Relaxed structures: Cs2InH5

A uniaxial stress strained Cs2InH5 along [110]. Positive strain is tensile. Indices refer to the conventional cell of the ordered crystal (P4/mmm). The atoms and the rest of the lattice relaxed, so that the only stress is the imposed one.

Cs2InH5 (P4/mmm), -1% uniaxial strain along [110], relaxed in HSE06 (VASP):
{"group": "Cmmm", "cell": {"a": 9.196, "b": 9.335, "c": 4.135}, "sites": [["Cs", "4f", 0.25, 0.25, 0.5], ["H", "2d", 0, 0, 0.5], ["H", "4g", 0.2086, 0, 0], ["H", "4i", 0, 0.2057, 0], ["In", "2a", 0, 0, 0]]}

Cs2InH5 (P4/mmm), -1% uniaxial strain along [110], relaxed in PBEsol (GPAW):
{"group": "Cmmm", "cell": {"a": 8.986, "b": 9.121, "c": 4.07}, "sites": [["Cs", "4f", 0.25, 0.25, 0.5], ["H", "2d", 0, 0, 0.5], ["H", "4g", 0.213, 0, 0], ["H", "4i", 0, 0.2099, 0], ["In", "2a", 0, 0, 0]]}

Cs2InH5 (P4/mmm), -1% uniaxial strain along [110], relaxed in r2SCAN (VASP):
{"group": "Cmmm", "cell": {"a": 9.191, "b": 9.332, "c": 4.125}, "sites": [["Cs", "4f", 0.25, 0.25, 0.5], ["H", "2d", 0, 0, 0.5], ["H", "4g", 0.2085, 0, 0], ["H", "4i", 0, 0.2054, 0], ["In", "2a", 0, 0, 0]]}

Cs2InH5 (P4/mmm), +1% uniaxial strain along [110], relaxed in HSE06 (VASP):
{"group": "Cmmm", "cell": {"a": 9.244, "b": 9.382, "c": 4.127}, "sites": [["Cs", "4f", 0.25, 0.25, 0.5], ["H", "2d", 0, 0, 0.5], ["H", "4g", 0.2077, 0, 0], ["H", "4i", 0, 0.2049, 0], ["In", "2a", 0, 0, 0]]}

Cs2InH5 (P4/mmm), +1% uniaxial strain along [110], relaxed in PBEsol (GPAW):
{"group": "Cmmm", "cell": {"a": 9.031, "b": 9.167, "c": 4.061}, "sites": [["Cs", "4f", 0.25, 0.25, 0.5], ["H", "2d", 0, 0, 0.5], ["H", "4g", 0.2121, 0, 0], ["H", "4i", 0, 0.2091, 0], ["In", "2a", 0, 0, 0]]}

Cs2InH5 (P4/mmm), +1% uniaxial strain along [110], relaxed in r2SCAN (VASP):
{"group": "Cmmm", "cell": {"a": 9.236, "b": 9.377, "c": 4.116}, "sites": [["Cs", "4f", 0.25, 0.25, 0.5], ["H", "2d", 0, 0, 0.5], ["H", "4g", 0.2077, 0, 0], ["H", "4i", 0, 0.2046, 0], ["In", "2a", 0, 0, 0]]}

Cs2InH5 (P4/mmm), +2% uniaxial strain along [110], relaxed in HSE06 (VASP):
{"group": "Cmmm", "cell": {"a": 9.2, "b": 9.475, "c": 4.123}, "sites": [["Cs", "4f", 0.25, 0.25, 0.5], ["H", "2d", 0, 0, 0.5], ["H", "4g", 0.2087, 0, 0], ["H", "4i", 0, 0.2032, 0], ["In", "2a", 0, 0, 0]]}

Cs2InH5 (P4/mmm), +2% uniaxial strain along [110], relaxed in PBEsol (GPAW):
{"group": "Cmmm", "cell": {"a": 8.987, "b": 9.258, "c": 4.058}, "sites": [["Cs", "4f", 0.25, 0.25, 0.5], ["H", "2d", 0, 0, 0.5], ["H", "4g", 0.2131, 0, 0], ["H", "4i", 0, 0.2073, 0], ["In", "2a", 0, 0, 0]]}

Cs2InH5 (P4/mmm), +2% uniaxial strain along [110], relaxed in r2SCAN (VASP):
{"group": "Cmmm", "cell": {"a": 9.19, "b": 9.47, "c": 4.112}, "sites": [["Cs", "4f", 0.25, 0.25, 0.5], ["H", "2d", 0, 0, 0.5], ["H", "4g", 0.2087, 0, 0], ["H", "4i", 0, 0.2028, 0], ["In", "2a", 0, 0, 0]]}

Cs2InH5 (P4/mmm), +2% uniaxial strain along [110], other dimensions held, relaxed in HSE06 (VASP):
{"group": "Cmmm", "cell": {"a": 9.289, "b": 9.475, "c": 4.131}, "sites": [["Cs", "4f", 0.25, 0.25, 0.5], ["H", "2d", 0, 0, 0.5], ["H", "4g", 0.2069, 0, 0], ["H", "4i", 0, 0.2032, 0], ["In", "2a", 0, 0, 0]]}

Cs2InH5 (P4/mmm), +2% uniaxial strain along [110], other dimensions held, relaxed in PBEsol (GPAW):
{"group": "Cmmm", "cell": {"a": 9.077, "b": 9.258, "c": 4.066}, "sites": [["Cs", "4f", 0.25, 0.25, 0.5], ["H", "2d", 0, 0, 0.5], ["H", "4g", 0.2112, 0, 0], ["H", "4i", 0, 0.2074, 0], ["In", "2a", 0, 0, 0]]}

Cs2InH5 (P4/mmm), +2% uniaxial strain along [110], other dimensions held, relaxed in r2SCAN (VASP):
{"group": "Cmmm", "cell": {"a": 9.284, "b": 9.47, "c": 4.12}, "sites": [["Cs", "4f", 0.25, 0.25, 0.5], ["H", "2d", 0, 0, 0.5], ["H", "4g", 0.2068, 0, 0], ["H", "4i", 0, 0.203, 0], ["In", "2a", 0, 0, 0]]}
